Relaxed structures from a DFT study of a Si dangling bond (backed by two C and one N) near the interface of nitrided SiO2 on 4H-SiC(11-20)

They can include metastable forms and reference structures, such as a clean host or a free molecule. Learned potentials proposed many of the starting structures, and made any amorphous part.

A reaction's end (C68FH5N12O60Si107), relaxed in r2SCAN:
253
Lattice="10.6618 0 0 0 10.0772 0 0.2082 1.0451 27.3764" pbc="T T T"
C 2.73 2.136 0.548
Si 2.64 0.176 0.585
Si 0.954 2.886 0.621
Si 8.021 0.404 0.713
Si 9.957 5.391 0.669
Si 6.202 7.821 0.698
C 6.308 9.694 0.687
Si 6.274 2.858 0.767
N 0.882 4.649 0.838
Si 4.594 5.291 0.764
Si 0.939 7.847 0.757
N 1.01 9.611 0.836
N 7.86 2.155 0.893
N 6.218 4.611 0.883
N 4.628 7.043 0.893
N 10.014 7.142 0.885
C 0.047 2.133 2.117
C 8.94 4.672 2.11
C 7.209 7.176 2.138
C 3.623 9.664 2.114
C 8.967 9.705 2.143
Si 0.08 0.244 2.156
Si 5.381 0.269 2.186
C 5.353 2.152 2.23
Si 3.588 2.75 2.188
Si 8.917 2.782 2.16
C 3.588 4.647 2.205
Si 1.825 5.278 2.189
Si 7.17 5.289 2.183
C 1.879 7.159 2.205
Si 3.65 7.758 2.194
Si 8.984 7.804 2.167
Si 2.724 0.223 3.697
Si 8.074 0.253 3.72
C 2.699 2.123 3.712
C 8.069 2.155 3.734
Si 0.924 2.757 3.707
Si 6.277 2.772 3.748
C 0.94 4.65 3.733
C 6.29 4.665 3.744
Si 4.499 5.279 3.748
Si 9.827 5.288 3.712
C 9.835 7.188 3.735
Si 0.962 7.798 3.74
Si 6.303 7.803 3.719
C 0.944 9.692 3.725
C 6.291 9.696 3.714
C 4.522 7.18 3.752
C 3.619 9.69 5.25
Si 0.066 0.244 5.268
Si 5.399 0.244 5.258
C 0.055 2.138 5.26
C 5.387 2.139 5.273
Si 3.605 2.755 5.261
Si 8.944 2.766 5.273
C 3.609 4.645 5.276
C 8.944 4.655 5.259
Si 1.832 5.277 5.271
Si 7.169 5.288 5.276
C 1.846 7.175 5.273
C 7.18 7.182 5.261
Si 3.625 7.801 5.276
Si 8.955 7.805 5.271
C 8.95 9.693 5.263
C 2.722 2.137 6.806
C 8.053 2.141 6.811
Si 0.946 2.761 6.802
Si 6.276 2.765 6.808
C 0.947 4.649 6.809
C 6.279 4.654 6.812
Si 4.502 5.281 6.812
Si 9.835 5.284 6.802
C 4.509 7.177 6.814
C 9.841 7.178 6.806
Si 0.956 7.801 6.807
Si 6.285 7.803 6.799
C 0.953 9.69 6.812
C 6.283 9.691 6.797
Si 2.728 10.32 6.8
Si 8.06 10.324 6.803
C 5.386 2.14 8.339
C 10.72 2.136 8.343
Si 8.943 2.761 8.35
C 3.612 4.651 8.347
C 8.945 4.65 8.343
Si 1.836 5.281 8.345
Si 7.17 5.285 8.346
C 1.845 7.176 8.339
C 7.176 7.178 8.332
Si 8.953 7.801 8.341
C 3.616 9.692 8.344
C 8.95 9.69 8.343
Si 5.394 10.323 8.334
Si 3.61 2.762 8.35
Si 3.62 7.802 8.35
Si 0.064 10.32 8.356
C 2.718 2.138 9.898
C 8.05 2.138 9.889
Si 0.939 2.756 9.887
Si 6.272 2.766 9.875
C 0.945 4.646 9.881
C 6.279 4.654 9.884
Si 4.505 5.284 9.882
Si 9.83 5.278 9.884
C 4.516 7.181 9.889
C 9.845 7.173 9.873
Si 0.962 7.797 9.876
Si 6.293 7.803 9.87
C 0.954 9.687 9.908
C 6.285 9.691 9.864
Si 2.73 10.319 9.894
Si 8.063 10.321 9.883
C 10.712 2.131 11.424
C 5.387 2.15 11.405
Si 8.927 2.748 11.439
Si 3.599 2.767 11.441
C 8.931 4.643 11.431
C 3.625 4.659 11.42
Si 1.839 5.27 11.413
Si 7.158 5.287 11.424
C 1.855 7.178 11.398
C 7.184 7.184 11.4
Si 3.637 7.801 11.433
Si 8.971 7.801 11.409
C 3.618 9.698 11.44
C 8.948 9.692 11.425
Si 5.405 10.325 11.396
Si 10.725 10.311 11.461
Si 9.849 5.285 12.946
C 9.893 7.173 12.941
C 6.302 9.693 12.932
C 2.674 2.145 13.027
C 8.027 2.128 13.005
Si 0.898 2.725 12.994
Si 6.259 2.77 12.961
C 0.937 4.627 12.959
C 6.273 4.661 13.005
Si 4.488 5.289 12.983
C 4.56 7.172 13
Si 0.999 7.79 12.955
Si 6.326 7.799 12.959
Si 2.712 10.338 12.991
Si 8.078 10.301 12.992
C 0.957 9.68 13.069
N 5.238 2.137 14.24
N 2.016 7.105 14.218
N 10.578 2.013 14.307
N 3.499 4.622 14.296
N 7.33 7.141 14.26
N 9.019 9.582 14.335
Si 1.889 5.369 14.392
Si 8.943 7.819 14.422
Si 5.357 10.449 14.353
Si 8.986 2.766 14.505
Si 3.658 2.87 14.458
C 9.003 4.671 14.537
Si 7.246 5.383 14.458
Si 3.59 7.819 14.461
C 3.657 9.684 14.466
Si 10.601 10.342 14.553
H 3.151 10.042 15.373
O 6.351 10.075 15.56
H 8.369 2.239 15.729
O 0.93 5.153 15.711
O 9.652 7.112 15.733
O 6.468 4.949 15.809
Si 9.991 5.5 15.91
O 4.155 7.298 15.892
O 3.178 2.508 15.993
O 0.435 9.956 16.095
O 4.142 4.695 17.09
Si 6.337 10.015 17.146
Si 5.726 5.058 17.222
Si 3.344 3.329 17.401
O 9.587 5.07 17.417
Si 4.593 7.585 17.417
O 5.084 9.107 17.594
O 7.724 9.378 17.612
O 6.225 1.41 17.716
Si 0.512 9.99 17.726
O 5.802 6.571 17.773
F 8.589 2.441 17.956
O 1.886 3.561 18.031
H 9.437 2.047 18.073
O 0.316 1.467 18.201
O 6.373 4.017 18.26
O 1.944 9.504 18.293
O 3.37 7.358 18.451
O 10.052 9.143 18.54
O 4.184 2.578 18.569
Si 5.806 2.577 18.714
Si 0.999 2.686 19.049
Si 9.908 5.045 18.997
Si 8.501 9.265 19.011
O 0.438 6.112 19.304
Si 2.736 8.545 19.346
O 10.431 3.603 19.528
O 7.872 7.984 19.764
O 8.643 5.478 19.922
O 8.288 10.544 19.986
O 3.953 9.331 20.058
O 6.319 2.299 20.203
O 1.889 2.128 20.261
O 1.773 7.967 20.515
Si 0.653 6.833 20.742
Si 8.43 6.857 20.767
Si 7.218 1.193 20.966
O 9.885 7.432 21.232
Si 4.576 9.767 21.481
O 6.159 10.137 21.469
Si 2.383 1.825 21.756
O 3.768 1.023 21.883
O 1.034 5.74 21.883
O 7.459 6.624 22.028
O 8.066 1.966 22.115
O 1.183 0.982 22.457
O 4.312 8.555 22.517
O 2.664 3.172 22.613
O 9.696 4.12 22.638
O 7.012 4.216 22.933
Si 8.34 3.28 23.029
Si 0.19 5.168 23.148
Si 6.844 5.791 23.289
O 5.307 6.294 23.56
Si 4.945 7.872 23.834
O 10.184 6.374 23.962
O 6.396 8.529 24.044
Si 1.028 10.85 24.055
Si 2.326 3.401 24.18
O 1.224 4.564 24.224
O 10.14 10.719 24.421
O 1.922 9.598 24.506
O 8.599 2.792 24.56
O 7.697 5.983 24.662
O 1.646 2.072 24.802
O 8.891 8.264 25.037
O 7.564 10.528 24.996
O 3.613 3.746 25.075
Si 9.103 6.665 25.105
O 4.012 8.223 25.122
Si 8.902 1.334 25.179
Si 7.435 8.938 25.183
Si 2.857 9.178 25.755
Si 4.052 3.997 26.606
O 9.544 6.127 26.567
O 6.91 8.403 26.608
O 3.4 10.496 26.599
O 9.177 1.314 26.766
O 5.604 3.478 26.815
H 0.419 3.621 26.763
O 4.12 5.626 26.83
O 1.89 8.375 26.777
H 5.977 11.086 27.173

A reaction's end (C68FH5N12O60Si107), relaxed in r2SCAN:
253
Lattice="10.6618 0 0 0 10.0772 0 0.2082 1.0451 27.3764" pbc="T T T"
C 2.731 2.136 0.548
Si 2.642 0.176 0.585
Si 0.956 2.886 0.621
Si 8.024 0.404 0.717
Si 9.958 5.391 0.67
Si 6.205 7.821 0.698
C 6.31 9.694 0.69
Si 6.276 2.858 0.768
N 0.883 4.649 0.84
Si 4.596 5.291 0.764
Si 0.942 7.848 0.758
N 1.012 9.611 0.839
N 7.861 2.155 0.897
N 6.22 4.611 0.885
N 4.631 7.043 0.895
N 10.017 7.142 0.888
C 0.049 2.133 2.119
C 8.941 4.673 2.112
C 7.212 7.177 2.141
C 3.625 9.665 2.115
C 8.969 9.706 2.148
Si 0.082 0.244 2.158
Si 5.383 0.269 2.187
C 5.355 2.152 2.231
Si 3.59 2.75 2.188
Si 8.919 2.782 2.163
C 3.59 4.647 2.206
Si 1.827 5.278 2.19
Si 7.172 5.29 2.185
C 1.881 7.159 2.207
Si 3.652 7.758 2.195
Si 8.986 7.804 2.169
Si 2.726 0.224 3.698
Si 8.076 0.254 3.723
C 2.701 2.123 3.713
C 8.071 2.156 3.738
Si 0.926 2.757 3.708
Si 6.278 2.772 3.749
C 0.942 4.65 3.735
C 6.292 4.666 3.747
Si 4.501 5.28 3.748
Si 9.829 5.288 3.714
C 9.837 7.189 3.738
Si 0.964 7.799 3.741
Si 6.305 7.804 3.72
C 0.946 9.692 3.728
C 6.293 9.696 3.717
C 4.524 7.181 3.754
Si 0.068 0.245 5.27
Si 5.401 0.244 5.26
C 0.057 2.139 5.261
C 5.388 2.14 5.274
Si 3.607 2.756 5.261
Si 8.946 2.767 5.276
C 3.611 4.646 5.277
C 8.946 4.656 5.262
Si 1.833 5.278 5.272
Si 7.171 5.289 5.278
C 1.848 7.176 5.275
C 7.182 7.183 5.264
Si 3.627 7.802 5.277
Si 8.956 7.806 5.273
C 3.621 9.691 5.253
C 8.952 9.694 5.267
C 2.723 2.138 6.806
C 8.055 2.143 6.816
Si 0.947 2.762 6.802
Si 6.277 2.766 6.808
C 0.949 4.651 6.81
C 6.281 4.655 6.815
Si 4.503 5.282 6.813
Si 9.837 5.286 6.804
C 4.511 7.178 6.816
C 9.843 7.18 6.809
Si 0.958 7.802 6.808
Si 6.287 7.805 6.801
C 0.954 9.691 6.814
C 6.284 9.693 6.802
Si 2.73 10.322 6.802
Si 8.062 10.325 6.807
C 5.388 2.142 8.338
C 10.721 2.138 8.342
Si 3.612 2.764 8.349
C 3.614 4.653 8.349
C 8.946 4.652 8.346
Si 1.837 5.283 8.345
Si 7.172 5.288 8.349
C 1.847 7.178 8.341
C 7.179 7.181 8.334
Si 8.954 7.803 8.343
C 3.618 9.693 8.347
C 8.952 9.692 8.348
Si 5.395 10.325 8.339
Si 8.945 2.763 8.354
Si 3.622 7.803 8.352
Si 0.066 10.322 8.358
C 2.719 2.139 9.897
C 8.05 2.14 9.898
Si 0.939 2.758 9.884
Si 6.274 2.769 9.869
C 0.946 4.647 9.882
C 6.281 4.657 9.888
Si 4.506 5.285 9.884
Si 9.831 5.28 9.886
C 4.518 7.182 9.89
C 9.847 7.176 9.876
Si 0.965 7.799 9.877
Si 6.295 7.805 9.871
C 0.956 9.688 9.91
C 6.287 9.693 9.873
Si 2.732 10.32 9.897
Si 8.064 10.323 9.888
C 10.707 2.132 11.418
C 5.395 2.154 11.395
Si 3.602 2.767 11.438
Si 8.927 2.752 11.447
C 8.93 4.645 11.435
C 3.628 4.66 11.422
Si 1.842 5.273 11.413
Si 7.157 5.292 11.431
C 1.86 7.179 11.4
C 7.185 7.188 11.401
Si 3.641 7.803 11.436
Si 8.973 7.804 11.412
C 3.622 9.7 11.445
C 8.947 9.697 11.432
Si 5.409 10.329 11.408
Si 10.725 10.312 11.462
Si 9.852 5.29 12.943
C 9.899 7.174 12.941
C 2.661 2.142 13.011
C 8.028 2.133 13.048
Si 0.9 2.727 12.976
Si 6.252 2.776 12.953
C 0.937 4.629 12.957
C 6.273 4.667 13.024
Si 4.487 5.292 12.987
C 4.563 7.175 13.002
Si 1.006 7.791 12.957
Si 6.33 7.805 12.96
C 6.304 9.697 12.959
Si 2.713 10.334 12.995
Si 8.081 10.302 13.007
C 0.958 9.678 13.065
N 5.178 2.123 14.162
N 2.02 7.105 14.223
N 7.344 7.158 14.249
N 10.593 2.015 14.292
N 3.491 4.623 14.294
N 9.024 9.586 14.338
Si 3.624 2.871 14.44
Si 1.886 5.372 14.395
Si 8.953 7.827 14.42
Si 5.344 10.458 14.37
Si 9.039 2.787 14.493
C 9.007 4.67 14.538
Si 7.252 5.406 14.47
Si 3.598 7.812 14.471
C 3.654 9.677 14.477
Si 10.611 10.336 14.554
H 3.142 10.03 15.383
O 6.314 10.242 15.636
O 0.926 5.153 15.715
O 9.66 7.117 15.727
F 8.538 2.226 15.901
O 6.517 5.088 15.865
Si 9.99 5.508 15.909
O 4.19 7.277 15.887
O 3.17 2.514 15.984
H 5.956 2.703 15.956
O 0.456 9.917 16.071
H 6.537 2.774 16.395
O 4.184 4.667 17.1
Si 6.359 10.003 17.209
Si 5.756 5.058 17.272
Si 3.35 3.32 17.404
O 9.544 5.078 17.401
Si 4.593 7.567 17.426
O 5.085 9.092 17.58
O 7.742 9.296 17.588
Si 0.521 10.002 17.71
O 5.783 6.56 17.858
O 6.377 1.287 18.033
O 0.374 1.475 18.106
O 1.907 3.586 18.054
O 6.409 3.994 18.3
O 1.943 9.481 18.283
O 3.342 7.334 18.42
O 4.213 2.523 18.53
O 10.062 9.173 18.552
Si 5.813 2.569 18.801
Si 0.943 2.683 18.994
Si 9.874 5.048 18.982
Si 8.51 9.3 19.008
O 0.431 6.075 19.306
Si 2.726 8.519 19.33
O 10.33 3.567 19.438
O 7.888 8.046 19.816
O 8.616 5.512 19.899
O 8.265 10.611 19.946
O 3.965 9.274 20.041
O 1.806 2.171 20.259
O 6.297 2.394 20.321
O 1.775 7.935 20.506
Si 0.658 6.803 20.74
Si 8.431 6.878 20.774
Si 7.208 1.218 20.979
O 9.899 7.409 21.243
O 6.147 10.147 21.444
Si 4.566 9.765 21.454
Si 2.35 1.832 21.726
O 3.736 1.024 21.796
O 1.042 5.714 21.884
O 7.465 6.624 22.034
O 8.075 1.943 22.147
O 1.176 0.976 22.457
O 4.309 8.582 22.527
O 2.665 3.158 22.608
O 9.697 4.11 22.637
O 7.017 4.213 22.944
Si 8.342 3.273 23.042
Si 0.193 5.154 23.15
Si 6.846 5.791 23.292
O 5.311 6.305 23.555
Si 4.95 7.884 23.831
O 10.187 6.36 23.965
O 6.402 8.538 24.044
Si 1.033 10.845 24.054
Si 2.332 3.39 24.175
O 1.225 4.548 24.227
O 10.148 10.717 24.432
O 1.926 9.59 24.505
O 8.609 2.796 24.577
O 7.696 5.986 24.668
O 1.66 2.061 24.804
O 8.897 8.261 25.035
O 7.573 10.529 25.008
O 3.618 3.744 25.072
Si 9.106 6.661 25.105
O 4.02 8.225 25.127
Si 8.911 1.335 25.189
Si 7.442 8.939 25.185
Si 2.861 9.176 25.755
Si 4.054 3.996 26.603
O 9.545 6.127 26.57
O 6.917 8.402 26.611
O 3.402 10.495 26.602
O 9.185 1.314 26.776
O 5.607 3.478 26.816
H 0.419 3.621 26.764
O 4.122 5.625 26.831
O 1.894 8.374 26.78
H 5.981 11.086 27.175

A reaction's end (C68FH5N12O60Si107), relaxed in r2SCAN:
253
Lattice="10.6618 0 0 0 10.0772 0 0.2082 1.0451 27.3764" pbc="T T T"
Si 2.64 0.171 0.594
C 2.73 2.131 0.554
Si 0.955 2.881 0.63
Si 8.022 0.399 0.724
Si 9.957 5.386 0.681
Si 6.203 7.815 0.707
C 6.31 9.688 0.697
Si 6.275 2.852 0.774
N 0.882 4.644 0.846
Si 4.595 5.285 0.771
Si 0.939 7.843 0.767
N 1.011 9.606 0.845
N 7.861 2.15 0.902
N 6.22 4.605 0.891
N 4.629 7.037 0.901
N 10.015 7.136 0.895
C 0.049 2.127 2.126
C 8.941 4.667 2.121
C 7.211 7.17 2.146
C 3.626 9.659 2.121
Si 0.082 0.239 2.166
Si 5.383 0.263 2.195
C 5.355 2.146 2.237
Si 3.59 2.744 2.195
Si 8.919 2.776 2.171
C 3.59 4.641 2.213
Si 1.827 5.272 2.197
Si 7.172 5.283 2.192
C 1.881 7.153 2.213
Si 3.652 7.752 2.203
Si 8.986 7.799 2.177
C 8.969 9.7 2.153
Si 2.728 0.218 3.705
Si 8.077 0.247 3.73
C 2.703 2.117 3.719
C 8.072 2.15 3.745
Si 0.927 2.751 3.715
C 0.943 4.644 3.742
Si 9.83 5.282 3.723
C 9.838 7.183 3.744
Si 0.965 7.793 3.749
Si 6.306 7.798 3.727
C 0.947 9.686 3.734
C 6.294 9.69 3.723
Si 6.28 2.766 3.756
C 6.293 4.66 3.754
Si 4.503 5.273 3.756
C 4.525 7.174 3.76
Si 0.07 0.238 5.277
Si 5.404 0.238 5.267
C 0.06 2.132 5.267
C 5.391 2.133 5.281
Si 3.61 2.75 5.268
Si 8.948 2.76 5.285
C 3.614 4.639 5.284
C 8.948 4.65 5.27
Si 1.836 5.272 5.279
Si 7.173 5.282 5.286
C 1.851 7.169 5.281
C 7.184 7.176 5.269
Si 3.629 7.795 5.285
Si 8.959 7.799 5.281
C 3.624 9.684 5.258
C 8.955 9.688 5.272
C 2.727 2.131 6.812
C 8.059 2.136 6.825
Si 0.951 2.755 6.808
Si 6.281 2.759 6.817
C 0.952 4.644 6.817
C 6.285 4.649 6.824
Si 4.507 5.275 6.821
Si 9.84 5.278 6.814
C 4.515 7.171 6.822
C 9.847 7.172 6.816
Si 0.961 7.795 6.815
Si 6.291 7.797 6.807
C 0.958 9.683 6.819
C 6.288 9.685 6.807
Si 2.733 10.315 6.808
Si 8.066 10.318 6.814
C 0.064 2.13 8.346
C 5.393 2.135 8.346
C 1.852 7.17 8.346
C 7.184 7.173 8.338
Si 5.401 10.318 8.344
Si 3.617 2.756 8.355
Si 8.95 2.755 8.365
C 3.618 4.646 8.357
C 8.95 4.644 8.357
Si 1.841 5.275 8.353
Si 7.176 5.28 8.36
Si 3.627 7.796 8.359
Si 8.959 7.795 8.351
C 3.623 9.686 8.351
C 8.957 9.684 8.354
Si 0.071 10.314 8.363
C 2.727 2.132 9.9
C 8.057 2.132 9.909
Si 0.945 2.75 9.887
Si 6.282 2.762 9.881
C 0.951 4.64 9.89
C 6.287 4.65 9.9
Si 4.512 5.278 9.893
Si 9.835 5.27 9.9
C 4.525 7.175 9.897
C 9.853 7.167 9.883
Si 0.97 7.791 9.884
Si 6.301 7.797 9.875
C 0.962 9.68 9.913
C 6.293 9.685 9.874
Si 2.738 10.313 9.9
Si 8.07 10.315 9.895
C 10.712 2.124 11.415
C 5.408 2.15 11.407
Si 3.615 2.76 11.44
C 3.634 4.654 11.431
Si 1.847 5.265 11.421
Si 7.16 5.281 11.448
C 1.869 7.171 11.404
C 7.19 7.177 11.402
Si 3.649 7.795 11.443
Si 8.979 7.793 11.42
C 3.631 9.692 11.445
C 8.953 9.687 11.438
Si 5.417 10.326 11.407
Si 8.931 2.741 11.468
C 8.933 4.636 11.451
Si 10.731 10.304 11.465
C 9.912 7.163 12.948
C 2.671 2.136 13
Si 0.915 2.719 12.964
Si 6.264 2.764 12.983
C 0.939 4.621 12.965
C 6.278 4.658 13.05
Si 4.494 5.283 12.999
Si 9.849 5.275 12.967
C 4.572 7.167 13.017
Si 1.015 7.779 12.959
Si 6.34 7.802 12.958
C 6.31 9.69 12.951
Si 2.717 10.329 12.987
Si 8.089 10.298 13.012
C 8.041 2.122 13.07
C 0.968 9.665 13.063
N 5.167 2.094 14.168
N 2.025 7.093 14.229
N 7.368 7.17 14.231
N 10.642 2.005 14.27
N 3.495 4.612 14.303
N 9.04 9.588 14.345
Si 3.628 2.856 14.436
Si 1.888 5.359 14.401
Si 8.971 7.829 14.42
Si 5.335 10.442 14.35
Si 7.248 5.424 14.496
Si 3.596 7.809 14.478
C 3.648 9.669 14.471
Si 10.632 10.34 14.547
Si 9.063 2.744 14.56
C 8.998 4.66 14.575
H 3.14 10.032 15.375
O 6.311 10.166 15.613
O 0.929 5.15 15.726
O 9.665 7.12 15.739
H 8.802 2.112 15.862
F 6.816 2.958 15.898
O 6.441 5.318 15.885
Si 9.992 5.508 15.921
O 4.17 7.323 15.925
O 3.143 2.505 15.975
O 0.456 9.934 16.084
H 6.852 2.249 16.528
O 4.141 4.673 17.102
Si 6.325 9.992 17.188
Si 5.697 5.125 17.279
Si 3.319 3.315 17.384
O 9.556 5.081 17.422
Si 4.53 7.616 17.469
O 5.037 9.151 17.636
O 7.691 9.302 17.618
Si 0.487 10.028 17.717
O 6.41 1.423 17.799
O 5.681 6.593 17.958
O 0.294 1.496 18.126
O 1.887 3.569 18.061
O 6.363 4.034 18.279
O 1.905 9.559 18.34
O 3.256 7.394 18.433
O 4.198 2.495 18.492
O 10.031 9.169 18.54
Si 5.79 2.598 18.747
Si 0.921 2.682 19.011
Si 9.876 5.064 19.003
Si 8.489 9.285 19.018
O 0.42 6.104 19.332
Si 2.673 8.571 19.369
O 10.336 3.59 19.48
O 7.87 8.039 19.83
O 8.606 5.513 19.914
O 8.23 10.607 19.931
O 3.933 9.297 20.073
O 6.268 2.334 20.245
O 1.8 2.15 20.26
O 1.731 7.981 20.548
Si 0.635 6.825 20.771
Si 8.411 6.872 20.794
Si 7.186 1.209 20.975
O 9.87 7.415 21.273
Si 4.545 9.773 21.485
O 6.13 10.147 21.465
Si 2.334 1.834 21.737
O 3.729 1.037 21.835
O 1.03 5.729 21.903
O 7.438 6.621 22.047
O 8.047 1.965 22.12
O 1.163 0.971 22.462
O 4.294 8.579 22.545
O 2.636 3.168 22.611
O 9.683 4.114 22.641
Si 8.328 3.277 23.041
O 6.999 4.213 22.951
Si 0.18 5.155 23.164
Si 6.827 5.788 23.309
O 5.292 6.298 23.572
Si 4.937 7.878 23.848
O 10.171 6.358 23.978
O 6.392 8.528 24.051
Si 1.024 10.839 24.061
Si 2.318 3.39 24.185
O 1.21 4.546 24.241
O 10.138 10.709 24.433
O 1.92 9.588 24.511
O 8.596 2.784 24.567
O 7.683 5.98 24.681
O 1.648 2.058 24.808
O 8.886 8.257 25.043
O 7.562 10.523 25.006
O 3.608 3.74 25.077
Si 9.092 6.657 25.121
O 4.011 8.221 25.142
Si 8.9 1.327 25.191
Si 7.431 8.934 25.192
Si 2.852 9.175 25.766
Si 4.051 3.991 26.61
O 9.536 6.121 26.582
O 6.907 8.398 26.616
O 3.397 10.494 26.606
O 9.177 1.31 26.776
O 5.604 3.473 26.82
H 0.419 3.616 26.772
O 4.121 5.619 26.836
O 1.886 8.371 26.785
H 5.979 11.081 27.182
